Relaxed crystal structures

GaSnTaO6 (P6322), relaxed in r2SCAN+rVV10:
{"group": "P6_322", "cell": {"a": 4.934, "c": 9.382}, "sites": [["Ga", "2c", "1/3", "2/3", 0.25], ["Sn", "2d", "1/3", "2/3", 0.75], ["Ta", "2a", 0, 0, 0], ["O", "12i", 0.0119, 0.3271, 0.1322]]}

GaSnTaO6 (P42nm), relaxed in r2SCAN+rVV10:
{"group": "P4_2nm", "cell": {"a": 4.666, "c": 9.231}, "sites": [["Ga", "2a", 0, 0, 0], ["Sn", "2a", 0, 0, 0.331], ["Ta", "2a", 0, 0, 0.6652], ["O", "4c", 0.2998, 0.2998, 0.0049], ["O", "4c", 0.3094, 0.3094, 0.3317], ["O", "4c", 0.3015, 0.3015, 0.6607]]}

GaSnTaO6 (Pnc2), relaxed in r2SCAN+rVV10:
{"group": "Pnc2", "cell": {"a": 5.046, "b": 4.64, "c": 16.872}, "sites": [["Ga", "2a", 0, 0, 0.057], ["Sn", "2a", 0, 0, 0.3867], ["Ta", "2a", 0, 0, 0.7202], ["Ta", "2b", 0.5, 0, 0.9432], ["Ga", "2b", 0.5, 0, 0.2743], ["Sn", "2b", 0.5, 0, 0.6077], ["O", "4c", 0.1775, 0.2267, 0.9626], ["O", "4c", 0.3202, 0.7787, 0.0334], ["O", "4c", 0.1703, 0.2307, 0.2926], ["O", "4c", 0.3425, 0.7674, 0.3684], ["O", "4c", 0.1633, 0.2318, 0.6287], ["O", "4c", 0.3251, 0.7694, 0.7044]]}

GaSnTaO6 (P-1), relaxed in r2SCAN+rVV10:
{"group": "P-1", "cell": {"a": 4.627, "b": 5.628, "c": 30.473, "alpha": 87.51, "beta": 89.77, "gamma": 90.1}, "sites": [["Sn", "2i", -0.0003, 0.1456, 0.044], ["Sn", "2i", 0.4994, 0.6432, 0.0446], ["Sn", "2i", -0.0085, 0.427, 0.1336], ["Sn", "2i", 0.4941, 0.9357, 0.1325], ["Ta", "2i", -0.0124, 0.7449, 0.2187], ["Ga", "2i", 0.497, 0.2395, 0.2168], ["Ta", "2i", -0.0035, 0.3655, 0.2985], ["Ga", "2i", 0.4919, 0.8869, 0.298], ["Ta", "2i", -0.0043, 0.7107, 0.3789], ["Ga", "2i", 0.4975, 0.1927, 0.3792], ["Ta", "2i", 0.0001, 0.3284, 0.4596], ["Ga", "2i", 0.499, 0.8452, 0.4597], ["O", "2i", 0.2049, 0.1326, 0.9839], ["O", "2i", 0.2967, 0.6324, 0.9842], ["O", "2i", 0.2018, 0.4209, 0.0731], ["O", "2i", 0.7899, 0.1566, 0.1038], ["O", "2i", 0.2917, 0.9205, 0.0726], ["O", "2i", 0.7044, 0.6592, 0.1047], ["O", "2i", 0.2048, 0.7042, 0.1621], ["O", "2i", 0.767, 0.4652, 0.1912], ["O", "2i", 0.2892, 0.2056, 0.1621], ["O", "2i", 0.7286, 0.9642, 0.1905], ["O", "2i", 0.2236, 0.4495, 0.2452], ["O", "2i", 0.7637, 0.6685, 0.2714], ["O", "2i", 0.2673, 0.9464, 0.2444], ["O", "2i", 0.7237, 0.1698, 0.2709], ["O", "2i", 0.2227, 0.6553, 0.3255], ["O", "2i", 0.7687, 0.4219, 0.3518], ["O", "2i", 0.2665, 0.1543, 0.326], ["O", "2i", 0.7247, 0.9216, 0.3514], ["O", "2i", 0.2259, 0.4094, 0.4062], ["O", "2i", 0.7701, 0.6288, 0.4324], ["O", "2i", 0.2683, 0.9084, 0.4066], ["O", "2i", 0.7278, 0.1297, 0.4322], ["O", "2i", 0.2275, 0.6161, 0.4869], ["O", "2i", 0.2707, 0.1171, 0.4872]]}

GaSnTaO6 (P-1), relaxed in r2SCAN+rVV10:
{"group": "P-1", "cell": {"a": 4.639, "b": 5.627, "c": 7.798, "alpha": 77.3, "beta": 89.99, "gamma": 90.26}, "sites": [["Sn", "1a", 0, 0, 0], ["Sn", "1e", 0.5, 0.5, 0], ["Ta", "2i", 0.9917, 0.2286, 0.3433], ["Ga", "2i", 0.5055, 0.722, 0.3347], ["O", "2i", 0.2125, 0.241, 0.1197], ["O", "2i", 0.7737, 0.9752, 0.2311], ["O", "2i", 0.291, 0.7401, 0.1171], ["O", "2i", 0.7358, 0.4761, 0.2295], ["O", "2i", 0.2315, 0.9046, 0.447], ["O", "2i", 0.2738, 0.4, 0.4467]]}

GaSnTaO6 (Pna21), relaxed in r2SCAN+rVV10:
{"group": "Pna2_1", "cell": {"a": 5.051, "b": 5.619, "c": 13.903}, "sites": [["Ga", "4a", 0.2475, 0.9067, 0], ["Sn", "4a", 0.2437, 0.9264, 0.3467], ["Ta", "4a", 0.259, 0.9268, 0.6659], ["O", "4a", 0.4151, 0.6328, 0.082], ["O", "4a", 0.5658, 0.8452, 0.9301], ["O", "4a", 0.4089, 0.6421, 0.4196], ["O", "4a", 0.5805, 0.8651, 0.2602], ["O", "4a", 0.4366, 0.6405, 0.7454], ["O", "4a", 0.5904, 0.8678, 0.5966]]}

GaSnTaO6 (P312), relaxed in r2SCAN+rVV10:
{"group": "P312", "cell": {"a": 5.047, "c": 4.426}, "sites": [["Ta", "1a", 0, 0, 0], ["Ga", "1d", "1/3", "2/3", 0.5], ["Sn", "1f", "2/3", "1/3", 0.5], ["O", "6l", 0.0103, 0.3325, 0.2539]]}

GaSnTaO6 (P2/c), relaxed in r2SCAN+rVV10:
{"group": "P2/c", "cell": {"a": 4.667, "b": 16.916, "c": 5.053, "beta": 89.77}, "sites": [["Ta", "2e", 0, 0.0607, 0.25], ["Sn", "2e", 0, 0.3996, 0.25], ["Ta", "2e", 0, 0.7126, 0.25], ["Ga", "2f", 0.5, 0.5486, 0.25], ["Sn", "2f", 0.5, 0.88, 0.25], ["Ga", "2f", 0.5, 0.2341, 0.25], ["O", "4g", 0.2244, 0.963, 0.4232], ["O", "4g", 0.2266, 0.2947, 0.4243], ["O", "4g", 0.2345, 0.6305, 0.415], ["O", "4g", 0.2665, 0.1275, 0.4102], ["O", "4g", 0.2761, 0.466, 0.4373], ["O", "4g", 0.2678, 0.7936, 0.4297]]}

GaSnTaO6 (P21/c), relaxed in r2SCAN+rVV10:
{"group": "P2_1/c", "cell": {"a": 10.118, "b": 4.641, "c": 16.834, "beta": 90.14}, "sites": [["Ga", "4e", 0.1178, 0.0119, 0.2755], ["Ga", "4e", 0.3806, 0.5029, 0.555], ["Sn", "4e", 0.1246, 0.0011, 0.6126], ["Sn", "4e", 0.3799, 0.0048, 0.3932], ["Ta", "4e", 0.1297, 0.5093, 0.4418], ["Ta", "4e", 0.3677, 0.5033, 0.2229], ["O", "4e", 0.033, 0.2303, 0.0339], ["O", "4e", 0.0368, 0.224, 0.7039], ["O", "4e", 0.0468, 0.2367, 0.3717], ["O", "4e", 0.209, 0.7284, 0.8707], ["O", "4e", 0.2102, 0.7168, 0.5381], ["O", "4e", 0.2126, 0.7383, 0.2078], ["O", "4e", 0.283, 0.2269, 0.9665], ["O", "4e", 0.2897, 0.231, 0.2955], ["O", "4e", 0.2966, 0.2288, 0.6309], ["O", "4e", 0.4566, 0.7376, 0.1328], ["O", "4e", 0.4623, 0.7218, 0.4657], ["O", "4e", 0.4619, 0.7299, 0.7941]]}

GaSnTaO6 (P-1), relaxed in r2SCAN+rVV10:
{"group": "P-1", "cell": {"a": 10.797, "b": 7.337, "c": 5.036, "alpha": 89.94, "beta": 89.71, "gamma": 81.31}, "sites": [["Sn", "2i", 0.9385, 0.1087, 0.253], ["Sn", "2i", 0.9403, 0.6143, 0.2548], ["Ta", "2i", 0.2882, 0.4578, 0.2411], ["Ga", "2i", 0.276, 0.9474, 0.2399], ["Ta", "2i", 0.6029, 0.7932, 0.2569], ["Ga", "2i", 0.6175, 0.2687, 0.2479], ["O", "2i", 0.1177, 0.0083, 0.412], ["O", "2i", 0.4508, 0.3304, 0.4117], ["O", "2i", 0.7707, 0.669, 0.4343], ["O", "2i", 0.0426, 0.1505, 0.9227], ["O", "2i", 0.3763, 0.483, 0.9121], ["O", "2i", 0.7015, 0.8157, 0.935], ["O", "2i", 0.9548, 0.3545, 0.4194], ["O", "2i", 0.2995, 0.678, 0.4201], ["O", "2i", 0.6275, 0.0143, 0.4285], ["O", "2i", 0.8807, 0.5014, 0.9129], ["O", "2i", 0.2266, 0.824, 0.929], ["O", "2i", 0.5528, 0.1628, 0.9186]]}

GaSnTaO6 (P-1), relaxed in r2SCAN+rVV10:
{"group": "P-1", "cell": {"a": 4.629, "b": 5.628, "c": 15.368, "alpha": 81.94, "beta": 89.79, "gamma": 89.79}, "sites": [["Ga", "2i", -0.0005, 0.4213, 0.2563], ["Ga", "2i", 0.0044, 0.3077, 0.5816], ["Sn", "2i", 0.0039, 0.1911, 0.9128], ["Sn", "2i", 0.4937, 0.3175, 0.0904], ["Ta", "2i", 0.4903, 0.9134, 0.2598], ["Ta", "2i", 0.4985, 0.7865, 0.5803], ["O", "2i", 0.2086, 0.4894, 0.853], ["O", "2i", 0.2109, 0.1117, 0.0317], ["O", "2i", 0.2276, 0.4367, 0.3644], ["O", "2i", 0.2289, 0.6032, 0.5254], ["O", "2i", 0.2291, 0.3139, 0.6886], ["O", "2i", 0.2323, 0.7229, 0.2032], ["O", "2i", 0.2674, 0.9372, 0.3655], ["O", "2i", 0.2693, 0.221, 0.2052], ["O", "2i", 0.2731, 0.8177, 0.687], ["O", "2i", 0.2737, 0.1041, 0.5264], ["O", "2i", 0.2908, 0.6159, 0.0291], ["O", "2i", 0.291, 0.9881, 0.8528]]}
